Relaxed point defects in CaMgSiO4 (Pnma)

Each is one defect in a periodic cell, named by the atoms that it adds and removes. Nearby atoms may have rearranged, and its site needn't be the most stable one. Unless it was free, the lattice is the bulk crystal's, which may come from another functional.

Ru in place of one Mg atom (Ca16Mg15O64RuSi16, charge +4), loosely relaxed in r2SCAN:
112
Lattice="0 -6.3659 -9.6292 0 6.3659 -9.6292 11.0906 -6.3659 0" pbc="T T T"
O 1.532 -0.259 -18.013
Si 0.897 -1.627 -17.243
Mg 5.542 -3.169 -16.847
Si 10.252 -4.864 -16.4
O 9.503 -3.53 -15.896
O 9.504 -6.152 -15.773
O 6.129 -4.777 -15.659
O 0.886 -1.583 -15.663
O 0.622 1.534 -15.677
O 6.386 -1.579 -15.642
O 3.919 -3.466 -15.548
Si 4.669 -4.769 -14.881
Ca 3.1 -1.588 -14.515
Ca 8.01 -4.783 -14.355
Mg 0.013 -0.014 -14.394
Si 6.437 -1.586 -14.027
O 7.175 -6.654 -13.357
O 7.186 -2.899 -13.37
O 4.726 -4.763 -13.262
O 10.272 -4.742 -13.264
O 7.185 -0.289 -13.345
O 10.503 -7.971 -13.231
O 4.982 -1.594 -13.243
O 1.593 -2.923 -13.122
O 1.621 -0.301 -13.134
Si 0.882 -1.6 -12.466
Ca 2.591 -4.739 -12.219
Ca 2.506 1.571 -12.168
Mg 5.562 -6.359 -12.034
Mg 5.551 -3.177 -12.038
Mg 5.541 -0.005 -12.046
Ca 8.59 -7.934 -11.926
Ca 8.534 -1.649 -11.935
Si 10.236 -4.766 -11.639
O 9.478 -6.056 -10.974
O 9.502 -9.868 -10.874
O 9.54 -3.436 -10.947
O 6.384 -7.958 -10.82
O 0.583 -4.865 -10.833
O 6.121 -4.768 -10.828
O 0.839 -1.597 -10.847
O 6.404 -1.593 -10.826
O 0.606 1.583 -10.849
O 6.129 1.584 -10.835
O 0.723 5.01 -10.804
O 3.908 -6.07 -10.729
O 3.914 -3.461 -10.731
O 3.921 0.28 -10.733
O 3.923 2.885 -10.742
Si 4.657 -4.763 -10.059
Si 4.658 1.58 -10.063
Ca 3.18 -7.982 -9.788
Mg 0.023 -3.03 -9.681
Ca 3.07 -1.579 -9.731
Mg 11.069 -3.323 -9.592
Mg -0.001 0.005 -9.631
Ca 8.02 -4.782 -9.533
Ca 7.909 1.621 -9.477
Si 6.431 -7.941 -9.202
Si 6.433 -1.599 -9.207
O 10.355 -11.385 -8.459
O 7.166 -9.247 -8.524
O 7.169 -6.641 -8.532
O 7.175 -2.901 -8.534
O 7.182 -0.293 -8.535
O 4.96 -7.946 -8.431
O 10.482 -7.943 -8.418
O 4.685 -4.768 -8.439
O 10.256 -4.761 -8.419
O 4.969 -1.594 -8.437
O 10.505 -1.503 -8.431
O 4.705 1.597 -8.445
O 1.591 3.506 -8.392
O 1.545 -2.928 -8.321
O 1.612 -0.308 -8.29
Si 0.851 -1.597 -7.627
Ca 2.554 -4.714 -7.331
Ca 2.499 1.572 -7.338
Mg 5.549 -6.356 -7.221
Mg 5.537 -3.185 -7.228
Mg 5.528 -0.003 -7.231
Ca 8.584 -7.934 -7.099
Ca 8.498 -1.626 -7.047
Si 10.208 -4.762 -6.799
O 9.468 -6.061 -6.134
O 9.497 -3.439 -6.142
O 6.107 -4.767 -6.023
O 0.816 -1.622 -6.002
O 6.364 -1.599 -6.003
O 0.587 1.607 -6.032
O 3.905 -6.074 -5.922
O 3.902 -3.463 -5.895
O 3.915 0.292 -5.907
Si 4.652 -4.776 -5.239
Mg 11.073 -6.349 -4.869
Ca 3.078 -1.578 -4.908
Mg 11.089 -9.547 -4.819
Ca 7.989 -4.775 -4.75
Mg 0 3.184 -4.817
Si 6.42 -1.593 -4.384
O 7.172 -2.896 -3.718
O 10.462 -7.899 -3.592
O 4.704 -4.783 -3.623
O 10.202 -4.783 -3.601
O 4.961 -1.586 -3.606
O 1.582 -0.213 -3.487
O 1.583 -2.834 -3.371
Si 0.831 -1.502 -2.865
Mg 5.548 -3.192 -2.418
Si 10.191 -4.74 -2.02
O 9.549 -6.105 -1.253
Ru 11.086 -6.364 -0.005

Ru in place of one Mg atom (Ca16Mg15O64RuSi16, charge -2), loosely relaxed in r2SCAN:
112
Lattice="0 -6.3659 -9.6292 0 6.3659 -9.6292 11.0906 -6.3659 0" pbc="T T T"
O 1.959 -0.464 -17.612
Si 0.942 -1.647 -17.217
Mg 5.536 -3.225 -16.875
Si 10.197 -4.77 -16.422
O 9.455 -6.074 -15.753
O 9.466 -3.461 -15.742
O 6.332 -1.7 -15.662
O 0.575 1.582 -15.653
O 6.108 -4.799 -15.641
O 0.78 -1.687 -15.6
O 3.899 -3.5 -15.536
Si 4.642 -4.799 -14.866
Ca 3.033 -1.577 -14.615
Mg 11.072 -6.379 -14.448
Mg 0.019 -3.209 -14.39
Mg 11.078 -3.178 -14.44
Ca 8.018 -4.777 -14.329
Si 6.345 -1.676 -14.04
O 7.016 -0.34 -13.453
O 7.176 -6.65 -13.333
O 7.129 -2.936 -13.338
O 10.532 -7.936 -13.205
O 4.697 -4.807 -13.25
O 10.219 -4.76 -13.219
O 4.887 -1.681 -13.246
O 1.615 -0.236 -13.175
O 1.698 -2.829 -13.116
Si 0.92 -1.55 -12.46
Ca 2.434 -4.767 -12.14
Ca 2.464 1.597 -12.139
Mg 5.547 -6.378 -12.029
Mg 5.531 -3.2 -12.021
Mg 5.556 0.004 -12.046
Ca 8.641 -8.003 -11.891
Ca 8.614 -1.406 -11.89
Si 10.172 -4.745 -11.598
O 9.554 -9.779 -10.884
O 9.45 -6.062 -10.931
O 0.651 -4.614 -10.865
O 9.432 -3.437 -10.939
O 0.872 4.726 -10.857
O 6.398 -7.964 -10.813
O 6.128 -4.788 -10.823
O 6.358 -1.586 -10.814
O 0.893 -1.492 -10.843
O 0.55 1.619 -10.83
O 6.053 1.606 -10.797
O 3.935 -6.096 -10.722
O 3.931 -3.485 -10.704
O 3.879 0.281 -10.726
O 3.866 2.902 -10.709
Si 4.662 -4.795 -10.046
Si 4.6 1.592 -10.046
Ca 3.026 -7.931 -9.704
Ca 3.055 -1.608 -9.742
Ca 8.072 1.546 -9.653
Mg 11.084 -6.341 -9.618
Mg 0.006 -3.179 -9.645
Mg 11.061 -3.126 -9.635
Ca 8.019 -4.779 -9.505
Si 6.443 -7.99 -9.194
Si 6.422 -1.587 -9.196
O 7.178 -9.3 -8.541
O 7.175 -6.678 -8.52
O 7.178 -2.889 -8.538
O 7.138 -0.276 -8.525
O 10.226 -11.071 -8.405
O 4.975 -7.984 -8.438
O 10.515 -7.935 -8.403
O 4.732 -4.795 -8.427
O 10.17 -4.782 -8.382
O 4.96 -1.615 -8.413
O 10.571 -1.562 -8.37
O 4.644 1.575 -8.425
O 1.636 -2.884 -8.302
O 1.625 -0.276 -8.317
O 1.571 3.386 -8.329
Si 0.893 -1.581 -7.643
Ca 2.505 -4.781 -7.322
Ca 2.466 1.577 -7.319
Mg 5.556 -6.391 -7.197
Mg 5.597 -3.199 -7.196
Mg 5.54 -0.017 -7.217
Ca 8.601 -7.958 -7.095
Ca 8.644 -1.595 -7.135
Si 10.158 -4.775 -6.755
O 9.468 -6.1 -6.068
O 9.444 -3.472 -6.073
O 0.569 1.58 -6.051
O 6.185 -4.77 -5.983
O 0.863 -1.594 -6.024
O 6.409 -1.592 -5.992
O 3.985 -6.079 -5.871
O 3.966 -3.477 -5.903
O 3.917 0.254 -5.906
Si 4.721 -4.772 -5.221
Ca 3.073 -1.622 -4.918
Mg 0.038 0.041 -4.783
Ca 8.137 -4.846 -4.422
Si 6.452 -1.598 -4.372
O 7.175 -2.892 -3.687
O 10.516 -7.941 -3.61
O 4.705 -4.75 -3.599
O 10.51 -4.745 -3.588
O 4.977 -1.597 -3.61
O 1.607 -2.919 -3.516
O 1.679 -0.324 -3.511
Si 0.89 -1.593 -2.843
Mg 5.549 -3.187 -2.382
O 8.579 -5.525 -2.191
Si 10.125 -4.883 -1.952
Ru 10.98 -6.277 -0.176

Ru in place of one Mg atom (Ca16Mg15O64RuSi16, charge -1, atomic moments summing to 1 μB), loosely relaxed in r2SCAN:
112
Lattice="0 -6.3659 -9.6292 0 6.3659 -9.6292 11.0906 -6.3659 0" pbc="T T T"
O 1.969 -0.473 -17.61
Si 0.975 -1.676 -17.199
Mg 5.533 -3.193 -16.861
Si 10.193 -4.758 -16.414
O 9.462 -6.072 -15.756
O 9.46 -3.454 -15.728
O 0.572 1.587 -15.652
O 6.114 -4.778 -15.637
O 0.824 -1.684 -15.58
O 6.367 -1.623 -15.641
O 3.912 -3.478 -15.539
Si 4.647 -4.779 -14.864
Ca 3.047 -1.58 -14.586
Mg 11.089 -6.377 -14.449
Mg 11.084 -3.181 -14.441
Ca 8.023 -4.767 -14.332
Si 6.397 -1.61 -14.022
O 7.154 -6.637 -13.351
O 7.12 -0.298 -13.378
O 7.142 -2.908 -13.342
O 10.517 -7.937 -13.219
O 4.684 -4.78 -13.245
O 10.233 -4.766 -13.219
O 4.934 -1.609 -13.242
O 1.646 -2.88 -13.115
O 1.626 -0.267 -13.144
Si 0.899 -1.577 -12.462
Ca 2.443 -4.781 -12.111
Ca 2.481 1.6 -12.138
Mg 5.534 -6.364 -12.034
Mg 5.521 -3.184 -12.034
Mg 5.548 0.007 -12.036
Ca 8.597 -7.923 -11.936
Ca 8.593 -1.574 -11.917
Si 10.195 -4.765 -11.598
O 9.461 -9.729 -10.936
O 9.457 -6.072 -10.933
O 0.492 -4.698 -10.949
O 9.462 -3.462 -10.924
O 0.87 4.68 -10.852
O 6.394 -7.95 -10.819
O 6.123 -4.769 -10.829
O 0.864 -1.56 -10.843
O 6.362 -1.59 -10.818
O 0.573 1.584 -10.836
O 6.106 1.6 -10.816
O 3.931 -6.086 -10.721
O 3.911 -3.477 -10.711
O 3.909 0.29 -10.724
O 3.91 2.907 -10.719
Si 4.643 1.599 -10.051
Si 4.66 -4.78 -10.05
Ca 3.026 -7.943 -9.707
Ca 3.054 -1.592 -9.743
Mg 11.071 -9.552 -9.64
Mg 11.085 -6.366 -9.625
Ru 11.072 -0.004 -9.628
Mg 0.007 3.186 -9.61
Ca 8.024 -4.774 -9.511
Ca 8.053 1.576 -9.547
Si 6.436 -7.965 -9.199
Si 6.418 -1.586 -9.2
O 7.169 -9.274 -8.533
O 7.169 -6.655 -8.527
O 7.167 -2.889 -8.541
O 7.145 -0.278 -8.53
O 10.204 -11.044 -8.399
O 4.972 -7.965 -8.434
O 10.505 -7.95 -8.414
O 4.717 -4.776 -8.432
O 10.215 -4.805 -8.409
O 4.954 -1.598 -8.423
O 4.683 1.585 -8.431
O 1.617 -2.903 -8.327
O 10.582 -1.679 -8.3
O 1.623 -0.294 -8.319
O 1.626 3.369 -8.316
Si 0.883 -1.6 -7.654
Ca 2.488 -4.787 -7.33
Ca 2.482 1.558 -7.316
Mg 5.533 -6.374 -7.215
Mg 5.559 -3.182 -7.216
Mg 5.543 -0.002 -7.218
Ca 8.597 -7.964 -7.113
Ca 8.633 -1.583 -7.142
Si 10.179 -4.787 -6.789
O 9.455 -6.097 -6.107
O 9.434 -3.482 -6.136
O 6.145 -4.76 -6.007
O 0.848 -1.599 -6.033
O 6.393 -1.588 -6.005
O 0.564 1.576 -6.036
O 3.958 -6.07 -5.876
O 3.938 -3.459 -5.907
O 3.924 0.271 -5.901
Si 4.682 -4.759 -5.229
Ca 3.056 -1.599 -4.919
Mg 11.083 -6.349 -4.802
Mg 11.086 -3.18 -4.813
Ca 8.035 -4.788 -4.658
Si 6.43 -1.588 -4.386
O 10.265 -4.675 -3.675
O 7.167 -2.888 -3.712
O 10.507 -7.949 -3.601
O 4.712 -4.747 -3.609
O 4.963 -1.589 -3.613
O 1.616 -2.91 -3.523
O 1.618 -0.293 -3.496
Si 0.884 -1.605 -2.836
Mg 5.547 -3.174 -2.39
Si 10.103 -4.686 -2.058
O 9.087 -5.877 -1.666

Ru in place of one Mg atom (Ca16Mg15O64RuSi16, charge +1, atomic moments summing to 1 μB), loosely relaxed in r2SCAN:
112
Lattice="0 -6.3659 -9.6292 0 6.3659 -9.6292 11.0906 -6.3659 0" pbc="T T T"
O 1.589 -0.296 -17.943
Si 0.9 -1.644 -17.25
Mg 5.543 -3.18 -16.849
Si 10.236 -4.807 -16.423
O 9.498 -6.108 -15.769
O 9.485 -3.491 -15.817
O 6.128 -4.778 -15.651
O 0.603 1.574 -15.654
O 0.877 -1.604 -15.646
O 6.397 -1.587 -15.634
O 3.924 -3.468 -15.542
Si 4.664 -4.774 -14.876
Ca 3.084 -1.594 -14.535
Ca 8.03 -4.779 -14.353
Mg 0.011 -0.004 -14.427
Si 6.445 -1.59 -14.016
O 7.169 -6.648 -13.355
O 7.184 -2.901 -13.354
O 4.709 -4.773 -13.257
O 7.18 -0.284 -13.342
O 10.512 -7.961 -13.237
O 10.25 -4.764 -13.239
O 4.979 -1.595 -13.243
O 1.616 -2.906 -13.13
O 1.625 -0.289 -13.132
Si 0.889 -1.594 -12.465
Ca 2.523 -4.762 -12.173
Ca 2.493 1.585 -12.151
Mg 5.553 -6.364 -12.036
Mg 5.552 -3.185 -12.038
Mg 5.545 -0.004 -12.041
Ca 8.596 -7.943 -11.935
Ca 8.585 -1.615 -11.924
Si 10.208 -4.775 -11.617
O 9.452 -9.826 -10.926
O 9.474 -6.08 -10.949
O 0.58 -4.733 -10.874
O 9.481 -3.465 -10.941
O 6.391 -7.958 -10.819
O 6.125 -4.776 -10.829
O 0.843 -1.594 -10.846
O 6.4 -1.594 -10.821
O 0.586 1.591 -10.844
O 6.129 1.587 -10.832
O 0.788 4.821 -10.819
O 3.916 -6.079 -10.727
O 3.922 -3.466 -10.731
O 3.924 0.283 -10.732
O 3.927 2.894 -10.735
Si 4.659 -4.771 -10.06
Si 4.659 1.587 -10.061
Ca 3.102 -7.974 -9.755
Ca 3.066 -1.587 -9.738
Mg 11.081 -3.231 -9.617
Mg 0.011 -3.135 -9.646
Mg 0.001 0 -9.631
Ru 11.088 -0.003 -9.63
Ca 8.027 -4.779 -9.524
Ca 7.991 1.606 -9.508
Si 6.434 -7.953 -9.201
Si 6.434 -1.595 -9.202
O 7.167 -9.261 -8.528
O 7.169 -6.649 -8.531
O 7.17 -2.9 -8.531
O 7.176 -0.288 -8.535
O 10.304 -11.187 -8.443
O 4.964 -7.954 -8.43
O 10.507 -7.957 -8.418
O 4.692 -4.773 -8.441
O 10.25 -4.773 -8.415
O 4.967 -1.591 -8.433
O 10.512 -1.635 -8.387
O 4.702 1.592 -8.443
O 1.611 -2.901 -8.321
O 1.618 -0.286 -8.313
O 1.641 3.46 -8.336
Si 0.884 -1.591 -7.645
Ca 2.508 -4.751 -7.338
Ca 2.497 1.576 -7.327
Mg 5.548 -6.363 -7.221
Mg 5.541 -3.182 -7.224
Mg 5.54 -0.002 -7.226
Ca 8.6 -7.951 -7.112
Ca 8.57 -1.604 -7.089
Si 10.203 -4.773 -6.797
O 9.467 -6.078 -6.13
O 9.476 -3.461 -6.131
O 6.114 -4.772 -6.019
O 0.842 -1.602 -6.023
O 6.384 -1.593 -6.006
O 0.58 1.595 -6.025
O 3.913 -6.083 -5.92
O 3.909 -3.465 -5.908
O 3.924 0.282 -5.907
Si 4.648 -4.776 -5.246
Ca 3.063 -1.587 -4.909
Mg 11.082 -6.362 -4.835
Mg 0.001 -3.183 -4.817
Mg 0.001 3.183 -4.816
Ca 8.008 -4.772 -4.727
Si 6.429 -1.592 -4.386
O 7.169 -2.898 -3.72
O 10.49 -7.94 -3.607
O 4.696 -4.78 -3.628
O 10.216 -4.763 -3.616
O 4.965 -1.589 -3.611
O 1.595 -0.259 -3.493
O 1.607 -2.876 -3.445
Si 0.857 -1.559 -2.839
Mg 5.549 -3.186 -2.413
Si 10.192 -4.722 -2.013
O 9.502 -6.07 -1.321

Ru in place of one Mg atom (Ca16Mg15O64RuSi16, charge +3, atomic moments summing to 1 μB), loosely relaxed in r2SCAN:
112
Lattice="0 -6.3659 -9.6292 0 6.3659 -9.6292 11.0906 -6.3659 0" pbc="T T T"
O 1.536 -0.258 -18.019
Si 0.904 -1.634 -17.254
Mg 5.543 -3.173 -16.844
Si 10.255 -4.858 -16.407
O 9.503 -3.526 -15.885
O 9.51 -6.147 -15.771
O 6.128 -4.779 -15.664
O 0.884 -1.582 -15.671
O 0.624 1.539 -15.671
O 3.919 -3.468 -15.55
O 6.395 -1.582 -15.643
Si 4.666 -4.773 -14.887
Ca 3.107 -1.595 -14.519
Ca 8.012 -4.793 -14.362
Mg 0.012 -0.012 -14.4
Si 6.447 -1.591 -14.026
O 7.179 -6.657 -13.355
O 7.189 -2.908 -13.371
O 4.72 -4.772 -13.266
O 10.269 -4.75 -13.259
O 7.191 -0.291 -13.345
O 10.507 -7.977 -13.237
O 4.989 -1.599 -13.244
O 1.597 -2.929 -13.127
O 1.622 -0.307 -13.133
Si 0.885 -1.607 -12.468
Ca 2.587 -4.751 -12.22
Ca 2.507 1.567 -12.172
Mg 5.564 -6.363 -12.041
Mg 5.556 -3.187 -12.044
Mg 5.546 -0.01 -12.049
Ca 8.589 -7.94 -11.935
Ca 8.543 -1.662 -11.948
Si 10.229 -4.775 -11.635
O 9.483 -6.071 -10.968
O 9.486 -9.869 -10.886
O 9.527 -3.451 -10.945
O 0.604 1.581 -10.852
O 6.389 -7.963 -10.82
O 0.582 -4.847 -10.822
O 6.122 -4.777 -10.831
O 0.837 -1.614 -10.849
O 6.41 -1.6 -10.826
O 6.132 1.579 -10.837
O 0.739 4.953 -10.807
O 3.908 -6.076 -10.731
O 3.917 -3.466 -10.738
O 3.924 0.273 -10.738
O 3.928 2.877 -10.747
Si 4.657 -4.768 -10.062
Si 4.661 1.573 -10.066
Ca 3.18 -7.991 -9.792
Mg 0.018 -3.064 -9.663
Ca 3.076 -1.587 -9.731
Mg 11.079 -3.304 -9.609
Mg 0.003 -0.002 -9.634
Ca 8.021 -4.784 -9.539
Ca 7.918 1.62 -9.477
Si 6.436 -7.945 -9.203
Si 6.44 -1.603 -9.207
O 10.356 -11.329 -8.462
O 7.169 -9.249 -8.523
O 7.173 -6.645 -8.532
O 7.18 -2.905 -8.532
O 7.188 -0.296 -8.538
O 4.965 -7.95 -8.432
O 10.492 -7.952 -8.417
O 4.687 -4.772 -8.443
O 10.26 -4.758 -8.421
O 4.975 -1.595 -8.438
O 10.514 -1.526 -8.447
O 4.708 1.592 -8.45
O 1.612 3.497 -8.383
O 1.57 -2.922 -8.325
O 1.613 -0.302 -8.301
Si 0.867 -1.598 -7.635
Ca 2.554 -4.71 -7.32
Ca 2.509 1.568 -7.334
Mg 5.551 -6.361 -7.22
Mg 5.54 -3.185 -7.226
Mg 5.533 -0.008 -7.228
Ca 8.59 -7.941 -7.098
Ca 8.509 -1.62 -7.05
Si 10.212 -4.764 -6.802
O 9.475 -6.065 -6.137
O 9.499 -3.443 -6.143
O 6.108 -4.772 -6.025
O 0.827 -1.622 -6.011
O 6.376 -1.6 -6.003
O 0.59 1.605 -6.031
O 3.905 -6.082 -5.925
O 3.907 -3.463 -5.898
O 3.918 0.285 -5.914
Si 4.649 -4.78 -5.244
Mg 11.085 -6.36 -4.869
Ca 3.083 -1.58 -4.906
Mg 0.003 -3.186 -4.821
Mg 0.003 3.18 -4.82
Ca 7.99 -4.777 -4.75
Si 6.431 -1.598 -4.382
O 7.178 -2.903 -3.719
O 10.472 -7.912 -3.599
O 4.702 -4.789 -3.628
O 10.212 -4.791 -3.598
O 4.969 -1.593 -3.605
O 1.587 -0.226 -3.494
O 1.592 -2.848 -3.386
Si 0.841 -1.516 -2.863
Mg 5.554 -3.198 -2.425
Si 10.192 -4.739 -2.015
O 9.558 -6.114 -1.251
Ru 0 -0.004 -0.006

Ru in place of one Mg atom (Ca16Mg15O64RuSi16, charge +3, atomic moments summing to 0.9 μB), loosely relaxed in HSE06:
112
Lattice="0 -6.3659 -9.6292 0 6.3659 -9.6292 11.0906 -6.3659 0" pbc="T T T"
O 1.514 -0.246 -18.055
Si 0.899 -1.624 -17.273
Mg 5.543 -3.172 -16.844
Si 10.254 -4.868 -16.399
O 9.502 -3.536 -15.893
O 9.506 -6.152 -15.77
O 6.121 -4.779 -15.663
O 0.885 -1.574 -15.694
O 0.623 1.536 -15.674
O 3.916 -3.47 -15.551
O 6.401 -1.581 -15.638
Si 4.661 -4.773 -14.89
Ca 3.111 -1.592 -14.524
Ca 8.004 -4.793 -14.365
Mg 0.011 -0.011 -14.396
Si 6.449 -1.593 -14.025
O 7.182 -6.658 -13.356
O 7.189 -2.907 -13.373
O 4.714 -4.771 -13.273
O 10.261 -4.751 -13.255
O 7.194 -0.298 -13.342
O 10.512 -7.98 -13.236
O 4.992 -1.6 -13.247
O 1.601 -2.928 -13.129
O 1.625 -0.311 -13.133
Si 0.888 -1.61 -12.472
Ca 2.592 -4.75 -12.224
Ca 2.502 1.567 -12.165
Mg 5.567 -6.362 -12.041
Mg 5.555 -3.186 -12.043
Ca 8.544 -1.675 -11.953
Mg 5.544 -0.013 -12.048
Ca 8.593 -7.939 -11.939
Si 10.224 -4.776 -11.634
O 9.48 -6.07 -10.968
O 9.492 -9.882 -10.873
O 9.523 -3.456 -10.947
O 0.842 -1.617 -10.855
O 0.597 1.582 -10.854
O 6.396 -7.962 -10.814
O 0.584 -4.872 -10.798
O 6.114 -4.776 -10.829
O 6.421 -1.601 -10.821
O 6.125 1.578 -10.835
O 0.729 4.993 -10.81
O 3.905 -6.073 -10.734
O 3.914 -3.468 -10.74
O 3.92 0.273 -10.74
O 3.925 2.874 -10.748
Si 4.65 -4.768 -10.066
Si 4.654 1.57 -10.071
Ca 3.203 -7.994 -9.799
Mg 0.029 -3.056 -9.662
Ca 3.085 -1.587 -9.729
Mg 11.069 -3.313 -9.608
Mg 0.003 -0.002 -9.634
Ca 8.012 -4.784 -9.54
Ca 7.895 1.622 -9.47
Si 6.443 -7.942 -9.199
Si 6.447 -1.604 -9.204
O 10.367 -11.368 -8.459
O 7.171 -9.246 -8.521
O 7.176 -6.645 -8.53
O 7.182 -2.904 -8.529
O 10.513 -1.501 -8.471
O 7.191 -0.298 -8.535
O 4.7 1.59 -8.456
O 10.499 -7.953 -8.415
O 4.972 -7.949 -8.434
O 4.675 -4.77 -8.449
O 10.255 -4.755 -8.415
O 4.983 -1.596 -8.44
O 1.606 3.51 -8.396
O 1.574 -2.917 -8.323
O 1.617 -0.302 -8.301
Si 0.872 -1.597 -7.636
Ca 2.553 -4.697 -7.316
Ca 2.504 1.567 -7.33
Mg 5.552 -6.359 -7.221
Mg 5.541 -3.185 -7.226
Mg 5.53 -0.009 -7.228
Ca 8.595 -7.94 -7.104
Ca 8.504 -1.622 -7.047
Si 10.209 -4.762 -6.798
O 9.472 -6.061 -6.137
O 9.495 -3.444 -6.14
O 6.104 -4.771 -6.022
O 0.836 -1.622 -6.015
O 6.383 -1.601 -5.996
O 0.585 1.607 -6.033
O 3.902 -6.075 -5.928
O 3.907 -3.464 -5.896
O 3.914 0.287 -5.913
Si 4.647 -4.779 -5.245
Mg 11.086 -6.362 -4.873
Ca 3.092 -1.579 -4.904
Mg 0.004 -3.186 -4.82
Mg 0.003 3.18 -4.82
Ca 7.985 -4.78 -4.745
Si 6.435 -1.598 -4.379
O 7.18 -2.902 -3.718
O 10.474 -7.909 -3.596
O 4.695 -4.791 -3.632
O 10.213 -4.799 -3.575
O 4.975 -1.592 -3.606
O 1.592 -0.22 -3.497
O 1.595 -2.837 -3.377
Si 0.842 -1.505 -2.87
Mg 5.553 -3.2 -2.425
Si 10.198 -4.749 -1.997
O 9.582 -6.126 -1.216
Ru 0 -0.005 -0.006

Ru in place of one Mg atom (Ca16Mg15O64RuSi16, charge +2, atomic moments summing to 1.9 μB), loosely relaxed in HSE06:
112
Lattice="0 -6.3659 -9.6292 0 6.3659 -9.6292 11.0906 -6.3659 0" pbc="T T T"
O 1.558 -0.267 -18
Si 0.911 -1.623 -17.264
Mg 5.543 -3.176 -16.845
Si 10.25 -4.848 -16.407
O 9.495 -3.522 -15.867
O 9.504 -6.134 -15.761
O 6.12 -4.777 -15.652
O 0.884 -1.592 -15.674
O 0.614 1.557 -15.657
O 6.402 -1.584 -15.632
O 3.917 -3.469 -15.546
Si 4.657 -4.773 -14.882
Ca 3.099 -1.593 -14.525
Ca 8.015 -4.785 -14.359
Mg 0.012 -0.005 -14.404
Si 6.449 -1.59 -14.017
O 7.177 -6.652 -13.353
O 7.189 -2.901 -13.361
O 4.702 -4.771 -13.265
O 7.187 -0.29 -13.34
O 10.514 -7.969 -13.232
O 10.252 -4.752 -13.24
O 4.989 -1.596 -13.244
O 1.608 -2.919 -13.124
O 1.626 -0.302 -13.126
Si 0.889 -1.603 -12.467
Ca 2.554 -4.758 -12.192
Ca 2.495 1.58 -12.153
Mg 5.559 -6.362 -12.037
Mg 5.553 -3.184 -12.04
Mg 5.543 -0.005 -12.043
Ca 8.597 -7.939 -11.935
Ca 8.566 -1.639 -11.937
Si 10.215 -4.769 -11.62
O 9.477 -6.069 -10.956
O 9.479 -9.85 -10.896
O 9.501 -3.455 -10.938
O 6.396 -7.958 -10.812
O 0.567 -4.837 -10.821
O 6.115 -4.774 -10.826
O 0.845 -1.611 -10.85
O 6.413 -1.596 -10.816
O 0.589 1.594 -10.845
O 6.122 1.585 -10.83
O 0.756 4.95 -10.815
O 3.909 -6.075 -10.73
O 3.915 -3.467 -10.734
O 3.919 0.281 -10.733
O 3.922 2.888 -10.736
Si 4.65 -4.769 -10.062
Si 4.652 1.582 -10.065
Ca 3.152 -7.978 -9.77
Mg 0.025 -3.094 -9.66
Ca 3.079 -1.586 -9.73
Ru 0.003 -6.367 -9.628
Mg 11.068 -3.272 -9.603
Mg 0.001 0 -9.631
Ca 8.013 -4.781 -9.532
Ca 7.94 1.612 -9.492
Si 6.44 -7.948 -9.197
Si 6.442 -1.597 -9.2
O 7.17 -9.254 -8.526
O 7.173 -6.648 -8.529
O 7.177 -2.899 -8.528
O 7.184 -0.292 -8.532
O 10.335 -11.317 -8.447
O 4.97 -7.952 -8.432
O 10.504 -7.96 -8.418
O 4.679 -4.77 -8.446
O 10.248 -4.756 -8.413
O 4.978 -1.593 -8.436
O 10.524 -1.532 -8.441
O 4.696 1.591 -8.45
O 1.613 3.484 -8.366
O 1.592 -2.911 -8.325
O 1.616 -0.297 -8.306
Si 0.878 -1.598 -7.643
Ca 2.527 -4.727 -7.325
Ca 2.496 1.573 -7.327
Mg 5.55 -6.361 -7.219
Mg 5.539 -3.182 -7.223
Mg 5.533 -0.004 -7.224
Ca 8.598 -7.947 -7.109
Ca 8.538 -1.609 -7.069
Si 10.204 -4.764 -6.796
O 9.466 -6.065 -6.136
O 9.485 -3.448 -6.138
O 6.104 -4.77 -6.018
O 0.84 -1.615 -6.023
O 6.39 -1.595 -5.997
O 0.578 1.602 -6.03
O 3.906 -6.077 -5.922
O 3.904 -3.465 -5.901
O 3.915 0.285 -5.909
Si 4.643 -4.776 -5.245
Mg 11.081 -6.361 -4.858
Ca 3.077 -1.582 -4.903
Mg 0.001 -3.183 -4.816
Mg 0.001 3.183 -4.817
Ca 7.993 -4.773 -4.737
Si 6.435 -1.593 -4.379
O 7.176 -2.897 -3.716
O 10.479 -7.923 -3.605
O 4.691 -4.782 -3.63
O 10.209 -4.774 -3.589
O 4.972 -1.589 -3.61
O 1.589 -0.233 -3.501
O 1.599 -2.845 -3.396
Si 0.842 -1.519 -2.855
Mg 5.549 -3.19 -2.417
Si 10.181 -4.743 -1.999
O 9.538 -6.099 -1.261
